Relaxed structures from a DFT study of an adlayer of NH2 on Si-terminated TiSi(210) (axes b < c < a)

They can include metastable forms and reference structures, such as a clean host or a free molecule. Learned potentials proposed many of the starting structures, and made any amorphous part.

A slab (H16N8Si32Ti32), relaxed in rev-vdW-DF2 with the first 36 atoms held:
88
Lattice="10.9641 0 0 -4.5495 8.8918 0 0 0 25" pbc="T T F"
Si -0.157 1.901 6
Si 4.657 3.206 6
Si -2.432 6.347 6
Si 2.382 7.652 6
Ti 2.087 3.151 6.142
Ti 6.984 4.295 6.142
Ti -0.188 7.597 6.142
Ti 4.709 8.741 6.142
Ti 1.447 0.019 6.636
Ti 6.344 1.162 6.636
Ti -0.828 4.465 6.636
Ti 4.069 5.608 6.636
Si 3.774 1.107 6.778
Si 8.588 2.413 6.778
Si 1.499 5.553 6.778
Si 6.313 6.859 6.778
Si 8.401 0.67 8.426
Si 2.251 1.975 8.426
Si 6.126 5.116 8.426
Si -0.024 6.421 8.426
Ti -0.319 1.92 8.568
Ti 4.578 3.064 8.568
Ti -2.594 6.366 8.568
Ti 2.303 7.51 8.568
Ti 7.73 3.234 9.062
Ti 1.663 4.377 9.062
Ti 5.455 7.68 9.062
Ti -0.612 8.823 9.062
Si 6.182 1.181 9.204
Si -0.907 4.322 9.204
Si 3.907 5.627 9.204
Si -3.182 8.768 9.204
Si -0.155 0.744 10.852
Si 3.72 3.885 10.852
Si -2.43 5.19 10.852
Si 1.445 8.331 10.852
Ti 8.245 0.669 11.001
Ti 2.163 1.844 11.001
Ti 5.97 5.114 11.001
Ti -0.112 6.29 11.001
Ti 5.34 1.99 11.484
Ti -0.741 3.165 11.482
Ti 3.066 6.436 11.484
Ti -3.015 7.611 11.482
Si 7.668 3.089 11.644
Si 1.513 4.406 11.646
Si 5.393 7.535 11.644
Si -0.762 8.852 11.646
Si 1.185 2.68 13.289
Si 6.078 3.831 13.291
Si -1.09 7.126 13.289
Si 3.803 8.277 13.291
Ti 10.534 0.705 13.434
Ti 3.53 3.681 13.436
Ti 8.259 5.151 13.434
Ti 1.255 8.127 13.436
Ti 2.977 0.924 13.932
Ti 7.975 1.865 13.932
Ti 0.702 5.37 13.932
Ti 5.7 6.312 13.932
Si 5.422 1.621 14.114
Si -0.994 3.45 14.112
Si 3.147 6.067 14.114
Si -3.269 7.896 14.113
N 9.5 1.106 15.323
N 3.246 2.611 15.324
N 7.224 5.552 15.323
N 0.971 7.056 15.324
N 6.448 1.943 15.618
N -0.121 4.077 15.616
N 4.173 6.389 15.618
N -2.396 8.524 15.616
H 9.171 0.279 15.83
H 2.384 2.822 15.836
H 6.895 4.725 15.83
H 0.109 7.267 15.836
H 9.893 1.734 16.029
H 3.99 2.562 16.027
H 7.618 6.18 16.03
H 1.715 7.008 16.027
H 6.407 2.836 16.121
H 0.579 3.513 16.11
H 4.131 7.282 16.12
H -1.696 7.961 16.11
H 1.538 0.092 16.296
H 6.457 1.168 16.291
H -0.736 4.536 16.296
H 4.182 5.614 16.291

A slab (H16N8Si32Ti32), relaxed in rev-vdW-DF2 with the first 36 atoms held:
88
Lattice="10.9641 0 0 -4.5495 8.8918 0 0 0 25" pbc="T T F"
Si -0.157 1.901 6
Si 4.657 3.206 6
Si -2.432 6.347 6
Si 2.382 7.652 6
Ti 2.087 3.151 6.142
Ti 6.984 4.295 6.142
Ti -0.188 7.597 6.142
Ti 4.709 8.741 6.142
Ti 1.447 0.019 6.636
Ti 6.344 1.162 6.636
Ti -0.828 4.465 6.636
Ti 4.069 5.608 6.636
Si 3.774 1.107 6.778
Si 8.588 2.413 6.778
Si 1.499 5.553 6.778
Si 6.313 6.859 6.778
Si 8.401 0.67 8.426
Si 2.251 1.975 8.426
Si 6.126 5.116 8.426
Si -0.024 6.421 8.426
Ti -0.319 1.92 8.568
Ti 4.578 3.064 8.568
Ti -2.594 6.366 8.568
Ti 2.303 7.51 8.568
Ti 7.73 3.234 9.062
Ti 1.663 4.377 9.062
Ti 5.455 7.68 9.062
Ti -0.612 8.823 9.062
Si 6.182 1.181 9.204
Si -0.907 4.322 9.204
Si 3.907 5.627 9.204
Si -3.182 8.768 9.204
Si -0.155 0.744 10.852
Si 3.72 3.885 10.852
Si -2.43 5.19 10.852
Si 1.445 8.331 10.852
Ti 8.248 0.679 10.994
Ti 2.163 1.84 11.036
Ti 5.968 5.137 10.971
Ti -0.104 6.288 11.005
Ti -0.722 3.154 11.434
Ti 5.346 1.99 11.483
Ti 3.066 6.431 11.473
Ti -3.005 7.605 11.465
Si 7.675 3.105 11.617
Si 5.385 7.542 11.637
Si 1.522 4.386 11.676
Si -0.768 8.85 11.69
Si 6.084 3.946 13.212
Si -1.029 7.055 13.327
Si 3.778 8.287 13.272
Ti 10.545 0.678 13.418
Si 1.202 2.674 13.392
Ti 1.235 8.287 13.43
Ti 3.532 3.751 13.478
Ti 8.283 5.144 13.466
Ti 8.001 1.882 13.869
Ti 5.65 6.354 13.944
Si -0.97 3.4 13.985
Ti 3.141 0.852 14.112
Si 5.475 1.9 14.062
Ti 0.661 5.282 14.06
Si -3.211 7.831 14.06
Si 2.969 6.256 14.212
N 9.518 1.006 15.28
N 7.174 5.558 15.31
N 0.174 8.719 15.331
N 3.205 2.708 15.386
N 6.558 2.052 15.551
N 4.195 6.306 15.621
N -2.637 8.59 15.619
H -0.059 7.785 15.702
H 9.14 0.203 15.794
H 6.778 4.762 15.822
H 2.326 2.946 15.861
H 9.874 1.673 15.973
N 0.571 5.47 16.029
H 7.598 6.16 16.023
H 1.163 0.173 16.13
H 5.071 0.363 16.133
H 3.94 2.705 16.103
H 6.604 2.932 16.071
H 6.65 1.264 16.197
H 4.183 5.465 16.208
H 4.176 7.13 16.231
H -1.984 8.135 16.264
H -0.16 5.027 16.588
H 1.249 5.907 16.656

A slab (H16N8Si32Ti32), relaxed in rev-vdW-DF2 with the first 36 atoms held:
88
Lattice="10.9641 0 0 -4.5495 8.8918 0 0 0 25" pbc="T T F"
Si -0.157 1.901 6
Si 4.657 3.206 6
Si -2.432 6.347 6
Si 2.382 7.652 6
Ti 2.087 3.151 6.142
Ti 6.984 4.295 6.142
Ti -0.188 7.597 6.142
Ti 4.709 8.741 6.142
Ti 1.447 0.019 6.636
Ti 6.344 1.162 6.636
Ti -0.828 4.465 6.636
Ti 4.069 5.608 6.636
Si 3.774 1.107 6.778
Si 8.588 2.413 6.778
Si 1.499 5.553 6.778
Si 6.313 6.859 6.778
Si 8.401 0.67 8.426
Si 2.251 1.975 8.426
Si 6.126 5.116 8.426
Si -0.024 6.421 8.426
Ti -0.319 1.92 8.568
Ti 4.578 3.064 8.568
Ti -2.594 6.366 8.568
Ti 2.303 7.51 8.568
Ti 7.73 3.234 9.062
Ti 1.663 4.377 9.062
Ti 5.455 7.68 9.062
Ti -0.612 8.823 9.062
Si 6.182 1.181 9.204
Si -0.907 4.322 9.204
Si 3.907 5.627 9.204
Si -3.182 8.768 9.204
Si -0.155 0.744 10.852
Si 3.72 3.885 10.852
Si -2.43 5.19 10.852
Si 1.445 8.331 10.852
Ti 8.253 0.697 10.973
Ti 2.171 1.841 11
Ti 5.96 5.104 11.015
Ti -0.113 6.285 10.999
Ti -0.736 3.144 11.426
Ti 5.351 2.017 11.522
Ti 3.015 6.441 11.482
Si 1.508 4.383 11.632
Si 5.388 7.52 11.613
Ti -3.006 7.586 11.628
Si 7.66 3.1 11.661
Si -0.761 8.863 11.673
Si 3.841 8.291 13.182
Si 1.198 2.661 13.289
Si 6.146 3.96 13.381
Ti -2.514 5.083 13.376
Si -0.925 7.164 13.356
Ti 1.322 8.292 13.373
Ti 10.598 0.614 13.461
Ti 3.534 3.816 13.459
Ti 7.988 1.813 13.928
Ti 3.021 0.971 13.993
Si -0.946 3.246 13.968
Ti 0.607 5.183 13.96
Ti 5.492 6.37 13.983
Si 5.424 1.757 14.156
Si 2.951 6.241 14.168
Si -3.152 7.619 14.382
N 9.469 0.849 15.31
N 3.148 2.726 15.309
N -2.736 6.065 15.329
N 2.09 7.478 15.299
N 6.503 2.05 15.626
N -2.571 8.863 15.631
H 2.268 2.995 15.766
H -1.85 6.077 15.847
H 4.692 8.848 15.763
H 7.44 5.77 15.922
H 1.364 7.052 15.892
H 2.732 8.04 15.866
H 9.777 1.504 16.037
H 3.877 2.743 16.03
N 0.541 5.136 15.979
N 5.42 6.362 15.99
H 1.258 0.546 16.077
H 6.536 2.983 16.051
H -1.929 8.509 16.349
H 6.471 1.33 16.354
H -0.208 4.639 16.465
H 4.751 5.784 16.502
H 1.354 5.137 16.603
H 5.817 7.041 16.646

A slab (H16N8Si32Ti32), relaxed in rev-vdW-DF2 with the first 36 atoms held:
88
Lattice="10.9641 0 0 -4.5495 8.8918 0 0 0 25" pbc="T T F"
Si -0.157 1.901 6
Si 4.657 3.206 6
Si -2.432 6.347 6
Si 2.382 7.652 6
Ti 2.087 3.151 6.142
Ti 6.984 4.295 6.142
Ti -0.188 7.597 6.142
Ti 4.709 8.741 6.142
Ti 1.447 0.019 6.636
Ti 6.344 1.162 6.636
Ti -0.828 4.465 6.636
Ti 4.069 5.608 6.636
Si 3.774 1.107 6.778
Si 8.588 2.413 6.778
Si 1.499 5.553 6.778
Si 6.313 6.859 6.778
Si 8.401 0.67 8.426
Si 2.251 1.975 8.426
Si 6.126 5.116 8.426
Si -0.024 6.421 8.426
Ti -0.319 1.92 8.568
Ti 4.578 3.064 8.568
Ti -2.594 6.366 8.568
Ti 2.303 7.51 8.568
Ti 7.73 3.234 9.062
Ti 1.663 4.377 9.062
Ti 5.455 7.68 9.062
Ti -0.612 8.823 9.062
Si 6.182 1.181 9.204
Si -0.907 4.322 9.204
Si 3.907 5.627 9.204
Si -3.182 8.768 9.204
Si -0.155 0.744 10.852
Si 3.72 3.885 10.852
Si -2.43 5.19 10.852
Si 1.445 8.331 10.852
Ti 8.252 0.7 10.977
Ti 2.175 1.831 10.994
Ti 5.966 5.114 11.017
Ti -0.11 6.282 10.994
Ti -0.73 3.141 11.391
Ti 5.351 2.004 11.511
Ti 3.012 6.433 11.486
Ti -2.993 7.616 11.493
Si 1.504 4.379 11.627
Si 5.393 7.516 11.619
Si 7.669 3.105 11.686
Si -0.76 8.849 11.667
Si 3.823 8.271 13.176
Si 1.203 2.636 13.275
Si 6.084 3.933 13.348
Si -0.986 7.112 13.336
Ti 10.577 0.622 13.427
Ti 1.29 8.254 13.378
Ti 3.505 3.795 13.494
Ti 8.364 5.07 13.681
Ti 7.968 1.782 13.935
Si -0.94 3.206 13.91
Ti 2.977 0.898 13.987
Ti 0.582 5.163 13.955
Ti 5.507 6.371 14.017
Si 5.388 1.737 14.151
Si 2.935 6.229 14.195
Si -3.262 7.66 14.171
N 9.451 0.842 15.286
N 3.072 2.634 15.325
N 2.096 7.495 15.305
N 6.48 2.032 15.606
N -2.43 8.53 15.586
N 8.195 4.993 15.666
H 4.732 8.823 15.734
H 2.183 2.877 15.778
N 0.492 5.219 15.939
H 1.4 7.022 15.905
H 2.744 8.071 15.85
H 9.816 1.481 16
H 6.564 2.978 15.996
N 5.444 6.515 16.004
H 3.792 2.652 16.055
H -1.763 7.956 16.114
H 1.481 0.109 16.235
H 7.415 5.428 16.169
H 8.651 4.301 16.264
H 6.45 1.331 16.351
H -0.437 5.206 16.371
H 1.194 4.947 16.632
H 4.748 6.052 16.593
H 6.061 7.059 16.613

A slab (H20N10Si32Ti32), relaxed in rev-vdW-DF2 with the first 36 atoms held:
94
Lattice="10.9641 0 0 -4.5495 8.8918 0 0 0 25" pbc="T T F"
Si -0.157 1.901 6
Si 4.657 3.206 6
Si -2.432 6.347 6
Si 2.382 7.652 6
Ti 2.087 3.151 6.142
Ti 6.984 4.295 6.142
Ti -0.188 7.597 6.142
Ti 4.709 8.741 6.142
Ti 1.447 0.019 6.636
Ti 6.344 1.162 6.636
Ti -0.828 4.465 6.636
Ti 4.069 5.608 6.636
Si 3.774 1.107 6.778
Si 8.588 2.413 6.778
Si 1.499 5.553 6.778
Si 6.313 6.859 6.778
Si 8.401 0.67 8.426
Si 2.251 1.975 8.426
Si 6.126 5.116 8.426
Si -0.024 6.421 8.426
Ti -0.319 1.92 8.568
Ti 4.578 3.064 8.568
Ti -2.594 6.366 8.568
Ti 2.303 7.51 8.568
Ti 7.73 3.234 9.062
Ti 1.663 4.377 9.062
Ti 5.455 7.68 9.062
Ti -0.612 8.823 9.062
Si 6.182 1.181 9.204
Si -0.907 4.322 9.204
Si 3.907 5.627 9.204
Si -3.182 8.768 9.204
Si -0.155 0.744 10.852
Si 3.72 3.885 10.852
Si -2.43 5.19 10.852
Si 1.445 8.331 10.852
Ti 8.24 0.673 10.974
Ti 2.151 1.85 11
Ti 5.961 5.103 10.994
Ti -0.11 6.285 10.98
Ti 3.061 6.471 11.422
Ti 5.321 2.011 11.464
Si 7.667 3.078 11.645
Si 5.396 7.516 11.623
Si -0.793 8.852 11.618
Si 1.497 4.422 11.715
Ti -3.038 7.551 11.847
Ti -0.743 3.112 11.891
Ti -0.168 0.637 13.338
Si 6.259 3.942 13.325
Ti -2.413 5.096 13.349
Si -0.83 7.182 13.3
Si 3.956 8.355 13.263
Si 1.479 2.702 13.389
Ti 3.638 4.083 13.387
Ti 1.352 8.53 13.369
Ti 7.698 1.775 13.88
Ti 5.354 6.239 13.905
Ti 3.006 0.763 13.968
Si 2.804 6.449 13.953
Si 5.13 2.022 14.071
Ti 0.621 5.311 14.221
Si -0.838 2.896 14.606
Si -3.14 7.375 14.596
N 6.85 0.33 15.288
N 4.524 4.759 15.306
N -0.367 1.19 15.4
N -2.46 5.778 15.381
N 4.19 1.755 15.624
N 8.549 2.793 15.593
N 6.28 7.148 15.618
H 8.05 3.677 15.676
N -2.176 8.497 15.687
H 2.938 8.521 15.693
N 0.19 3.859 15.787
H 5.245 4.211 15.798
H -1.534 5.972 15.821
H 5.758 8.008 15.774
H 0.741 7.406 15.939
H 9.809 0.875 15.972
H 0.446 1.291 16.013
H 3.927 5.205 16.012
N 0.359 6.455 15.967
H 6.364 0.778 16.074
H 3.821 2.609 16.051
H 1.07 3.438 16.095
H 7.848 5.474 16.105
H -1.37 8.025 16.128
H 4.502 1.097 16.347
H 1.828 0.057 16.428
H 8.568 2.33 16.51
H 6.325 6.623 16.499
H -0.315 4.238 16.595
H 0.718 6.034 16.834

A slab (H20N10Si32Ti32), relaxed in rev-vdW-DF2 with the first 36 atoms held:
94
Lattice="10.9641 0 0 -4.5495 8.8918 0 0 0 25" pbc="T T F"
Si -0.157 1.901 6
Si 4.657 3.206 6
Si -2.432 6.347 6
Si 2.382 7.652 6
Ti 2.087 3.151 6.142
Ti 6.984 4.295 6.142
Ti -0.188 7.597 6.142
Ti 4.709 8.741 6.142
Ti 1.447 0.019 6.636
Ti 6.344 1.162 6.636
Ti -0.828 4.465 6.636
Ti 4.069 5.608 6.636
Si 3.774 1.107 6.778
Si 8.588 2.413 6.778
Si 1.499 5.553 6.778
Si 6.313 6.859 6.778
Si 8.401 0.67 8.426
Si 2.251 1.975 8.426
Si 6.126 5.116 8.426
Si -0.024 6.421 8.426
Ti -0.319 1.92 8.568
Ti 4.578 3.064 8.568
Ti -2.594 6.366 8.568
Ti 2.303 7.51 8.568
Ti 7.73 3.234 9.062
Ti 1.663 4.377 9.062
Ti 5.455 7.68 9.062
Ti -0.612 8.823 9.062
Si 6.182 1.181 9.204
Si -0.907 4.322 9.204
Si 3.907 5.627 9.204
Si -3.182 8.768 9.204
Si -0.155 0.744 10.852
Si 3.72 3.885 10.852
Si -2.43 5.19 10.852
Si 1.445 8.331 10.852
Ti 8.237 0.674 10.987
Ti 2.161 1.834 10.995
Ti 5.962 5.119 10.988
Ti -0.114 6.28 10.995
Ti 5.314 2.006 11.46
Ti 3.039 6.453 11.46
Si 7.656 3.082 11.634
Si 1.488 4.387 11.635
Si 5.38 7.528 11.634
Si -0.787 8.833 11.635
Ti -0.757 3.104 11.871
Ti -3.033 7.55 11.87
Ti -0.159 0.67 13.345
Si 6.256 3.953 13.312
Ti -2.434 5.116 13.345
Si 3.981 8.399 13.312
Si 1.482 2.724 13.369
Ti 3.639 4.106 13.357
Si -0.793 7.169 13.369
Ti 1.364 8.552 13.357
Ti 7.702 1.812 13.878
Ti 5.428 6.258 13.876
Ti 3.002 0.787 13.965
Ti 0.726 5.234 13.966
Si 5.123 2.041 14.051
Si 2.848 6.487 14.051
Si -0.856 2.979 14.579
Si -3.132 7.424 14.578
N 6.839 0.366 15.296
N 4.566 4.811 15.295
N -0.232 1.365 15.413
N -2.519 5.806 15.415
N 4.194 1.789 15.613
N 8.543 2.79 15.601
N 1.919 6.236 15.613
N 6.265 7.241 15.598
H 8.017 3.656 15.713
N 0.065 4.114 15.715
H 5.29 4.229 15.738
H 5.736 8.107 15.701
N -2.208 8.556 15.712
H 3.015 8.678 15.74
H 0.659 1.517 15.893
H -1.635 5.955 15.906
H 3.818 2.647 16.029
H 1.544 7.094 16.028
H 6.359 0.853 16.063
H 10.05 1.058 16.114
H 4.084 5.296 16.062
H 7.752 5.501 16.105
H 0.897 3.74 16.181
H -1.375 8.181 16.175
H 4.522 1.149 16.347
H 2.249 5.597 16.348
H 1.755 0.1 16.43
H -0.524 4.549 16.431
H 8.592 2.311 16.509
H 6.31 6.769 16.51

A slab (H20N10Si32Ti32), relaxed in rev-vdW-DF2 with the first 36 atoms held:
94
Lattice="10.9641 0 0 -4.5495 8.8918 0 0 0 25" pbc="T T F"
Si -0.157 1.901 6
Si 4.657 3.206 6
Si -2.432 6.347 6
Si 2.382 7.652 6
Ti 2.087 3.151 6.142
Ti 6.984 4.295 6.142
Ti -0.188 7.597 6.142
Ti 4.709 8.741 6.142
Ti 1.447 0.019 6.636
Ti 6.344 1.162 6.636
Ti -0.828 4.465 6.636
Ti 4.069 5.608 6.636
Si 3.774 1.107 6.778
Si 8.588 2.413 6.778
Si 1.499 5.553 6.778
Si 6.313 6.859 6.778
Si 8.401 0.67 8.426
Si 2.251 1.975 8.426
Si 6.126 5.116 8.426
Si -0.024 6.421 8.426
Ti -0.319 1.92 8.568
Ti 4.578 3.064 8.568
Ti -2.594 6.366 8.568
Ti 2.303 7.51 8.568
Ti 7.73 3.234 9.062
Ti 1.663 4.377 9.062
Ti 5.455 7.68 9.062
Ti -0.612 8.823 9.062
Si 6.182 1.181 9.204
Si -0.907 4.322 9.204
Si 3.907 5.627 9.204
Si -3.182 8.768 9.204
Si -0.155 0.744 10.852
Si 3.72 3.885 10.852
Si -2.43 5.19 10.852
Si 1.445 8.331 10.852
Ti 8.238 0.657 10.981
Ti 2.155 1.855 10.985
Ti 5.963 5.103 10.981
Ti -0.119 6.301 10.985
Ti 5.342 2.029 11.416
Ti 3.068 6.475 11.416
Si 7.677 3.068 11.633
Si 5.402 7.514 11.633
Si 1.49 4.441 11.702
Si -0.784 8.887 11.702
Ti -0.752 3.115 11.857
Ti -3.027 7.561 11.857
Ti -0.159 0.62 13.34
Si 1.434 2.718 13.323
Si 6.231 3.896 13.284
Ti -2.434 5.065 13.34
Si -0.841 7.163 13.323
Si 3.957 8.343 13.284
Ti 3.62 4.055 13.411
Ti 1.345 8.501 13.411
Ti 7.621 1.751 13.906
Si 5.073 1.981 13.948
Ti 5.346 6.197 13.906
Si 2.799 6.427 13.948
Ti 2.889 0.829 14.237
Ti 0.614 5.275 14.238
Si -0.859 2.846 14.621
Si -3.134 7.292 14.621
N 6.786 0.276 15.302
N 4.511 4.722 15.302
N -0.264 1.173 15.377
N -2.542 5.617 15.377
N 8.549 2.673 15.617
N 6.274 7.121 15.617
H 8.05 3.55 15.753
N 0.185 3.818 15.761
H 5.167 4.073 15.76
H 5.774 7.997 15.75
N -2.088 8.263 15.76
H 2.893 8.519 15.761
H 0.63 1.342 15.872
H -1.649 5.786 15.875
H 6.192 0.702 16.02
H 9.989 0.872 16.048
N 2.63 1.954 15.979
H 3.021 2.903 15.978
H 3.917 5.148 16.02
H 7.71 5.317 16.046
N 0.355 6.401 15.979
H 0.748 7.349 15.978
H 1.011 3.28 16.083
H -1.262 7.723 16.081
H 8.57 2.158 16.504
H 6.295 6.607 16.504
H -0.319 4.181 16.577
H -2.591 8.625 16.577
H 2.957 1.514 16.849
H 0.68 5.961 16.85

A slab (H20N10Si32Ti32), relaxed in rev-vdW-DF2 with the first 36 atoms held:
94
Lattice="10.9641 0 0 -4.5495 8.8918 0 0 0 25" pbc="T T F"
Si -0.157 1.901 6
Si 4.657 3.206 6
Si -2.432 6.347 6
Si 2.382 7.652 6
Ti 2.087 3.151 6.142
Ti 6.984 4.295 6.142
Ti -0.188 7.597 6.142
Ti 4.709 8.741 6.142
Ti 1.447 0.019 6.636
Ti 6.344 1.162 6.636
Ti -0.828 4.465 6.636
Ti 4.069 5.608 6.636
Si 3.774 1.107 6.778
Si 8.588 2.413 6.778
Si 1.499 5.553 6.778
Si 6.313 6.859 6.778
Si 8.401 0.67 8.426
Si 2.251 1.975 8.426
Si 6.126 5.116 8.426
Si -0.024 6.421 8.426
Ti -0.319 1.92 8.568
Ti 4.578 3.064 8.568
Ti -2.594 6.366 8.568
Ti 2.303 7.51 8.568
Ti 7.73 3.234 9.062
Ti 1.663 4.377 9.062
Ti 5.455 7.68 9.062
Ti -0.612 8.823 9.062
Si 6.182 1.181 9.204
Si -0.907 4.322 9.204
Si 3.907 5.627 9.204
Si -3.182 8.768 9.204
Si -0.155 0.744 10.852
Si 3.72 3.885 10.852
Si -2.43 5.19 10.852
Si 1.445 8.331 10.852
Ti 8.238 0.721 10.969
Ti 2.203 1.816 10.951
Ti 5.963 5.167 10.969
Ti -0.072 6.262 10.951
Ti 5.312 1.998 11.547
Ti -0.72 3.139 11.459
Ti 3.037 6.444 11.547
Ti -2.995 7.585 11.459
Si 7.645 3.107 11.684
Si 1.513 4.384 11.667
Si 5.37 7.553 11.684
Si -0.762 8.83 11.667
Si 1.423 2.524 13.247
Si -0.852 6.97 13.247
Si 6.08 4.12 13.271
Si 3.805 8.566 13.271
Ti 3.505 4.066 13.423
Ti 1.231 8.512 13.423
Ti -0.166 0.528 13.458
Ti -2.441 4.974 13.458
Si -0.674 2.989 14.031
Si -2.949 7.434 14.031
Ti 3.041 0.659 14.162
Ti 7.896 2.098 14.163
Ti 0.766 5.105 14.162
Ti 5.621 6.544 14.163
Si 5.224 2.231 14.314
Si 2.949 6.677 14.314
N 2.451 4.224 15.242
N 0.176 8.67 15.242
N 8.122 3.975 15.269
N 5.847 8.421 15.269
H 2.257 3.297 15.651
H 7.266 4.336 15.718
H -0.017 7.743 15.651
H 4.992 8.781 15.718
N 7.824 1.252 15.943
N 5.55 5.697 15.943
H 5.164 0.347 15.975
N 2.333 1.11 15.975
H 8.882 3.999 15.959
H 2.889 4.793 15.975
N 0.059 5.556 15.974
H 6.607 8.445 15.959
N 5.143 2.632 16.053
N 2.868 7.078 16.053
H 7.581 0.273 16.167
H 1.37 1.387 16.185
H 5.306 4.719 16.167
H -0.904 5.833 16.185
H 4.236 2.425 16.48
H 1.961 6.871 16.48
H 5.93 2.254 16.592
H 3.655 6.7 16.592
H 2.761 0.742 16.829
H 8.185 1.723 16.778
H 0.486 5.188 16.829
H 5.91 6.169 16.778

A slab (H24N12Si32Ti32), relaxed in rev-vdW-DF2 with the first 36 atoms held:
100
Lattice="10.9641 0 0 -4.5495 8.8918 0 0 0 25" pbc="T T F"
Si -0.157 1.901 6
Si 4.657 3.206 6
Si -2.432 6.347 6
Si 2.382 7.652 6
Ti 2.087 3.151 6.142
Ti 6.984 4.295 6.142
Ti -0.188 7.597 6.142
Ti 4.709 8.741 6.142
Ti 1.447 0.019 6.636
Ti 6.344 1.162 6.636
Ti -0.828 4.465 6.636
Ti 4.069 5.608 6.636
Si 3.774 1.107 6.778
Si 8.588 2.413 6.778
Si 1.499 5.553 6.778
Si 6.313 6.859 6.778
Si 8.401 0.67 8.426
Si 2.251 1.975 8.426
Si 6.126 5.116 8.426
Si -0.024 6.421 8.426
Ti -0.319 1.92 8.568
Ti 4.578 3.064 8.568
Ti -2.594 6.366 8.568
Ti 2.303 7.51 8.568
Ti 7.73 3.234 9.062
Ti 1.663 4.377 9.062
Ti 5.455 7.68 9.062
Ti -0.612 8.823 9.062
Si 6.182 1.181 9.204
Si -0.907 4.322 9.204
Si 3.907 5.627 9.204
Si -3.182 8.768 9.204
Si -0.155 0.744 10.852
Si 3.72 3.885 10.852
Si -2.43 5.19 10.852
Si 1.445 8.331 10.852
Ti 8.244 0.719 10.962
Ti 2.202 1.817 10.962
Ti 5.969 5.165 10.962
Ti -0.073 6.263 10.962
Ti 5.309 1.998 11.534
Ti -0.753 3.137 11.535
Ti 3.034 6.444 11.534
Ti -3.027 7.583 11.535
Si 7.645 3.097 11.657
Si 1.503 4.385 11.657
Si 5.37 7.543 11.657
Si -0.771 8.831 11.657
Si 1.437 2.534 13.245
Si 6.104 4.125 13.245
Si -0.837 6.98 13.245
Si 3.829 8.571 13.245
Ti -0.096 0.474 13.398
Ti 3.532 4.091 13.401
Ti -2.371 4.919 13.398
Ti 1.257 8.537 13.401
Ti 3.093 0.724 14.089
Ti 7.877 2.084 14.091
Ti 0.819 5.169 14.089
Ti 5.602 6.529 14.091
Si 5.248 2.264 14.309
Si -0.577 2.928 14.305
Si 2.973 6.71 14.309
Si -2.852 7.374 14.305
N 8.118 3.974 15.21
N 2.488 4.26 15.213
N 5.843 8.419 15.21
N 0.214 8.706 15.213
H 2.243 3.353 15.633
H 7.239 4.305 15.631
H -0.032 7.799 15.633
H 4.965 8.75 15.631
N 2.405 1.156 15.893
N 7.826 1.274 15.895
H 8.833 3.99 15.946
N 0.13 5.602 15.893
N 5.552 5.72 15.895
H 6.559 8.436 15.946
H 5.195 0.383 15.951
N -0.278 2.628 16.046
N 5.173 2.684 16.049
H 2.921 4.829 15.95
N -2.553 7.074 16.046
N 2.898 7.13 16.049
H 7.598 0.294 16.13
H 1.478 1.549 16.127
H 5.324 4.739 16.13
H -0.797 5.995 16.127
H -0.941 1.966 16.455
H 4.248 2.527 16.456
H -3.216 6.412 16.455
H 1.974 6.973 16.456
H 5.919 2.278 16.617
H -0.175 3.472 16.614
H 3.644 6.723 16.618
H -2.45 7.918 16.614
H 2.919 0.947 16.757
H 7.964 1.812 16.758
H 0.644 5.393 16.756
H 5.69 6.258 16.758

A slab (H24N12Si32Ti32), relaxed in rev-vdW-DF2 with the first 36 atoms held:
100
Lattice="10.9641 0 0 -4.5495 8.8918 0 0 0 25" pbc="T T F"
Si -0.157 1.901 6
Si 4.657 3.206 6
Si -2.432 6.347 6
Si 2.382 7.652 6
Ti 2.087 3.151 6.142
Ti 6.984 4.295 6.142
Ti -0.188 7.597 6.142
Ti 4.709 8.741 6.142
Ti 1.447 0.019 6.636
Ti 6.344 1.162 6.636
Ti -0.828 4.465 6.636
Ti 4.069 5.608 6.636
Si 3.774 1.107 6.778
Si 8.588 2.413 6.778
Si 1.499 5.553 6.778
Si 6.313 6.859 6.778
Si 8.401 0.67 8.426
Si 2.251 1.975 8.426
Si 6.126 5.116 8.426
Si -0.024 6.421 8.426
Ti -0.319 1.92 8.568
Ti 4.578 3.064 8.568
Ti -2.594 6.366 8.568
Ti 2.303 7.51 8.568
Ti 7.73 3.234 9.062
Ti 1.663 4.377 9.062
Ti 5.455 7.68 9.062
Ti -0.612 8.823 9.062
Si 6.182 1.181 9.204
Si -0.907 4.322 9.204
Si 3.907 5.627 9.204
Si -3.182 8.768 9.204
Si -0.155 0.744 10.852
Si 3.72 3.885 10.852
Si -2.43 5.19 10.852
Si 1.445 8.331 10.852
Ti 8.253 0.677 10.96
Ti 2.177 1.821 10.991
Ti 5.955 5.124 10.971
Ti -0.101 6.289 10.962
Ti -0.719 3.168 11.412
Ti 3.073 6.468 11.435
Si 7.652 3.066 11.572
Si 5.388 7.526 11.632
Ti 5.306 1.919 11.698
Si 1.533 4.48 11.654
Si -0.821 8.808 11.698
Ti -3.069 7.534 11.903
Si 1.286 2.731 13.159
Si 6.134 3.836 13.176
Si 3.833 8.345 13.195
Ti -2.548 4.981 13.342
Si -0.881 7.031 13.281
Ti 1.288 8.326 13.319
Ti -0.294 0.674 13.579
Ti 3.522 4.118 13.688
Ti 8.079 1.907 13.833
Ti 5.463 6.214 13.841
Ti 2.647 0.685 14.017
Si -0.83 3.296 13.974
Ti 0.777 5.231 14.132
Si 2.906 6.648 14.381
Si 5.515 1.613 14.61
Si -3.109 7.226 14.62
N 9.219 0.826 15.294
N 1.007 1.158 15.303
N 4.876 4.803 15.305
N 3.919 1.901 15.375
N 2.204 4.173 15.401
N -2.717 5.56 15.376
N 1.104 8.89 15.425
H 0.628 2.079 15.55
H 3.514 2.848 15.508
N 6.841 2.331 15.636
N 6.284 7.306 15.555
H 5.797 8.217 15.628
H 8.611 0.107 15.713
H 7.115 3.314 15.684
H 5.474 4.064 15.679
N -1.873 8.122 15.685
H 1.696 3.37 15.778
H -1.783 5.553 15.846
H 0.253 8.518 15.844
H -1.182 7.379 15.921
H 1.94 8.566 15.929
H 7.51 5.224 15.999
H 0.835 0.576 16.134
H 9.529 1.448 16.053
H 4.353 5.162 16.113
N 0.073 5.857 16.059
H 2.478 4.734 16.215
N 3.161 7.069 16.171
H 3.867 1.466 16.305
H 7.08 1.838 16.5
H 0.579 6.644 16.477
H 6.288 6.838 16.468
H 4.103 7.003 16.56
H -2.261 8.466 16.573
H 0.142 5.106 16.758
H 2.506 6.66 16.844
